Relaxed point defects in Ca11Al14O32 (C2)

Each is one defect in a periodic cell, named by the atoms that it adds and removes. Nearby atoms may have rearranged, and its site needn't be the most stable one. Unless it was free, the lattice is the bulk crystal's, which may come from another functional.

One interstitial O atom (Al14Ca11O33, charge -2), loosely relaxed in r2SCAN:
58
Lattice="0.0774 -5.9932 8.4852 0.0774 5.9932 8.4852 -8.4858 -5.9932 -0.0007" pbc="T T T"
Ca -3.018 -1.635 1.177
O -7.204 -5.771 1.778
O -6.125 -3.517 2.893
O -4.558 -1.289 2.94
Al -7.399 -4.698 3.135
O -2.733 0.678 3.849
Ca -4.113 -3.279 4.284
Al -4.115 -0.243 4.307
O -7.256 -5.393 4.726
Ca -7.519 -7.754 5.232
Ca -1.117 1.347 5.376
O -2.229 -3.546 5.582
O -3.704 -1.351 5.595
Al -6.613 -4.917 6.321
O -5.186 -3.939 6.274
O -0.997 -0.752 6.269
Al -2.087 -2.08 6.648
O -8.03 -4.238 7.082
O -6.406 -6.455 7.164
Ca -5.354 -1.638 7.222
O -3.556 -7.035 7.288
Al -5.179 -7.69 7.378
Ca -3.218 -4.661 7.523
O -6.168 0.638 7.499
O -0.714 -2.858 7.808
O -3.314 -2.333 7.986
O -1.311 3.733 8.198
Ca -0.002 -4.932 8.42
Ca 0.028 -0.71 8.431
Al -8.375 -3.233 8.462
O -6.974 -2.248 8.758
O -5.255 -8.321 9.027
O -2.159 -5.406 9.477
Ca -5.053 1.292 9.458
Al -3.215 -1.708 9.618
O -4.794 -0.982 9.828
O -1.972 -0.468 9.781
O -0.232 1.65 9.776
Al -6.47 -1.439 10.237
Al -5.927 -7.906 10.625
O -7.369 -6.959 10.635
Al -1.694 1.085 10.569
O -3.079 2.129 10.606
O -2.776 -2.872 10.798
Al -2.092 -4.456 10.936
O -0.43 -4.023 11.469
Ca -7.181 -4.664 11.554
O -6.902 -2.377 11.614
Ca -0.929 -1.731 11.749
O -1.071 0.619 12.173
O -5.492 -5.347 13.12
O -7.757 -4.142 13.829
O -1.482 -2.391 13.812
Al -0.903 1.265 13.797
Al -6.128 -4.47 14.486
O -5.527 -2.854 14.672
O -1.141 0.152 15.12
Al -1.822 -1.481 15.218

One interstitial O atom (Al14Ca11O33), loosely relaxed in r2SCAN:
58
Lattice="0.0774 -5.9932 8.4852 0.0774 5.9932 8.4852 -8.4858 -5.9932 -0.0007" pbc="T T T"
Ca -3.103 -1.615 1.178
O -7.11 -5.77 1.872
O -6.196 -3.434 2.921
Al -7.417 -4.655 3.172
Ca -4.23 -3.251 4.228
Al -4.242 -0.119 4.235
O -7.274 -5.348 4.769
Ca -7.492 -7.696 5.241
Ca -1.154 1.344 5.352
O -2.287 -3.447 5.576
O -3.829 -1.212 5.556
Al -6.625 -4.854 6.346
O -5.22 -3.843 6.325
Al -2.395 -1.859 6.359
O -0.956 -0.904 6.414
O -8.078 -4.23 7.134
O -6.436 -6.391 7.195
O -3.622 -7.034 7.303
Ca -5.372 -1.621 7.285
Al -5.25 -7.664 7.414
Ca -3.262 -4.663 7.521
O -6.33 0.547 7.486
O -3.099 -2.32 7.919
O -1.261 3.946 8.183
Ca 0.035 -5.977 8.478
Ca 0.043 -0.299 8.487
Al 0.047 2.83 8.467
O -7.091 -2.103 8.776
O -5.325 -8.295 9.049
Ca -5.145 1.342 9.413
O -2.083 -5.423 9.453
Al -3.177 -1.676 9.553
O -4.791 -1.013 9.639
O -0.33 1.701 9.741
O -1.974 -0.422 9.77
Al -6.414 -1.434 10.268
Al -6.012 -7.843 10.617
O -7.445 -6.876 10.587
Al -1.777 1.129 10.582
O -3.17 2.157 10.594
O -2.74 -2.868 10.699
Al -2.077 -4.456 10.908
O -4.56 -7.211 11.402
O -0.458 -4.021 11.534
O -7.731 -2.226 11.482
Ca -7.288 -4.652 11.586
O -6.208 -2.511 11.697
Ca -0.973 -1.711 11.772
O -1.129 0.668 12.169
O -2.713 -5.278 12.313
O -5.628 -5.291 13.118
O -1.558 -2.439 13.824
Al -0.987 1.338 13.776
O -7.866 -4.029 13.891
Al -6.257 -4.467 14.525
O -5.624 -2.874 14.775
O -1.263 0.189 15.057
Al -1.934 -1.456 15.161

One interstitial O atom (Al14Ca11O33, charge +2), loosely relaxed in r2SCAN:
58
Lattice="0.0774 -5.9932 8.4852 0.0774 5.9932 8.4852 -8.4858 -5.9932 -0.0007" pbc="T T T"
Ca -3.085 -1.669 1.199
O -7.15 -6.048 2.146
O -6.233 -3.503 2.851
O -4.591 -1.293 3.019
Al -7.488 -4.676 3.191
O -2.808 0.741 3.936
Ca -4.203 -3.32 4.247
Al -4.223 -0.17 4.333
O -7.434 -5.259 4.837
Ca -7.495 -7.605 5.399
Ca -1.215 1.339 5.52
O -2.262 -3.465 5.568
O -3.753 -1.213 5.659
O -5.267 -3.778 6.306
Al -6.658 -4.798 6.381
Al -2.333 -1.915 6.416
O -0.901 -0.941 6.514
O -6.388 -6.372 7.158
Ca -5.447 -1.545 7.156
O -3.555 -7.051 7.272
O -8.096 -4.279 7.265
Al -5.185 -7.64 7.405
Ca -3.295 -4.703 7.507
O -6.468 0.627 7.582
O -2.953 -2.434 7.987
O -1.207 3.965 8.255
Ca -8.344 -6.313 8.561
Ca -0.009 -5.95 8.619
Al 0.073 2.824 8.562
O -7.03 -2.137 8.832
O -5.26 -8.233 9.062
Ca -5.133 1.438 9.393
O -2.215 -5.437 9.503
Al -3.117 -1.623 9.489
O -4.659 -0.839 9.451
O -0.279 1.738 9.897
O -1.813 -0.602 9.975
Al -6.145 -1.43 10.134
O -4.653 -3.487 10.538
Al -5.945 -7.869 10.649
O -3.151 2.038 10.606
O -7.346 -6.865 10.658
Al -1.724 1.058 10.684
O -3.239 -2.961 10.776
Al -2.149 -4.542 10.969
O -5.614 -2.749 11.305
O -0.523 -3.973 11.362
Ca -7.162 -4.79 11.635
Ca -0.717 -1.672 11.915
O -1.04 0.61 12.25
O -5.636 -5.401 13.273
O -7.826 -3.913 13.788
Al -0.926 1.35 13.822
O -1.426 -2.434 13.874
Al -6.293 -4.436 14.586
O -5.626 -2.849 14.788
O -1.164 0.216 15.128
Al -1.839 -1.439 15.2

One interstitial O atom (Al14Ca11O33, charge -1, atomic moments summing to 0.8 μB), loosely relaxed in r2SCAN:
58
Lattice="0.0774 -5.9932 8.4852 0.0774 5.9932 8.4852 -8.4858 -5.9932 -0.0007" pbc="T T T"
Ca -8.472 -5.978 0.021
Ca -3.064 -1.661 1.173
O -7.091 -5.828 1.888
O -6.168 -3.428 2.959
Al -7.364 -4.684 3.18
O -2.764 0.701 3.854
Ca -4.228 -3.307 4.242
Al -4.208 -0.166 4.214
O -7.129 -5.396 4.756
Ca -7.418 -7.702 5.152
O -3.792 -1.315 5.481
O -2.26 -3.498 5.578
Ca -1.492 1.328 5.689
Al -2.356 -1.891 6.344
Al -6.609 -4.869 6.352
O -5.208 -3.842 6.387
O -0.889 -0.981 6.38
O -6.4 -6.401 7.223
O -8.077 -4.269 7.152
O -3.593 -7.029 7.308
Ca -5.282 -1.562 7.29
Al -5.217 -7.68 7.402
Ca -3.227 -4.668 7.537
O -6.347 0.543 7.464
O -3.203 0.984 7.498
O -3.03 -2.341 7.919
O -1.22 3.937 8.186
Al -8.39 -3.165 8.47
Ca 0.068 -0.323 8.469
O -7.06 -2.077 8.755
O -5.27 -8.35 9.023
Ca -4.888 1.284 9.216
O -2.064 -5.464 9.483
Al -3.097 -1.696 9.552
O -4.72 -1.072 9.66
O -1.905 -0.438 9.8
O -0.267 1.736 9.787
Al -6.335 -1.465 10.272
O -7.401 -6.909 10.533
Al -5.976 -7.893 10.583
Al -1.71 1.117 10.608
O -2.674 -2.899 10.695
O -3.088 2.158 10.668
Al -2.013 -4.489 10.938
O -4.536 -7.204 11.348
O -0.396 -4.039 11.5
Ca -7.204 -4.678 11.585
O -6.728 -2.471 11.591
Ca -0.895 -1.765 11.78
O -1.057 0.627 12.183
O -5.574 -5.315 13.13
O -1.561 -2.425 13.826
Al -0.94 1.309 13.786
O -7.83 -4.032 13.872
Al -6.224 -4.467 14.515
O -5.585 -2.867 14.731
O -1.213 0.179 15.082
Al -1.901 -1.455 15.177

One interstitial O atom (Al14Ca11O33, charge +1, atomic moments summing to 0.9 μB), loosely relaxed in r2SCAN:
58
Lattice="0.0774 -5.9932 8.4852 0.0774 5.9932 8.4852 -8.4858 -5.9932 -0.0007" pbc="T T T"
Ca -3.091 -1.618 1.225
O -7.121 -5.815 1.909
O -6.178 -3.443 2.906
Al -7.388 -4.659 3.18
O -2.769 0.728 3.837
Ca -4.227 -3.261 4.246
Al -4.219 -0.121 4.246
O -7.259 -5.343 4.783
Ca -7.4 -7.714 5.195
Ca -1.085 1.163 5.334
O -2.274 -3.464 5.562
O -3.793 -1.215 5.554
Al -2.363 -1.88 6.345
Al -6.612 -4.849 6.362
O -5.226 -3.818 6.355
O -0.917 -0.931 6.365
O -8.095 -4.24 7.148
O -6.426 -6.389 7.2
O -3.624 -6.98 7.33
Ca -5.347 -1.595 7.282
Al -5.236 -7.655 7.423
Ca -3.26 -4.625 7.549
O -6.286 0.583 7.518
O -3.049 -2.305 7.917
O -1.301 3.887 8.195
Ca -8.394 -11.935 8.487
Ca 0.064 -0.301 8.455
Al 0.06 2.836 8.49
O -7.12 -2.042 8.764
O -5.276 -8.318 9.043
Ca -5.102 1.336 9.446
O -2.044 -5.434 9.461
Al -3.129 -1.666 9.545
O -4.75 -1.034 9.654
O -1.924 -0.409 9.768
O -0.279 1.746 9.805
Al -6.357 -1.452 10.259
O -7.412 -6.903 10.516
Al -5.974 -7.858 10.599
Al -1.736 1.135 10.612
O -3.133 2.155 10.637
O -2.664 -2.856 10.689
Al -2.047 -4.462 10.908
O -4.554 -7.204 11.414
Ca -7.213 -4.696 11.603
O -0.442 -4.032 11.575
O -6.719 -2.46 11.599
Ca -0.836 -1.697 11.595
O -1.086 0.616 12.187
O -5.588 -5.282 13.15
O -1.941 -2.47 13.794
Al -0.955 1.338 13.777
O -7.839 -4.018 13.908
O -0.567 -2.194 13.976
Al -6.223 -4.447 14.547
O -5.555 -2.854 14.745
O -1.251 0.207 15.074
Al -1.936 -1.381 15.27
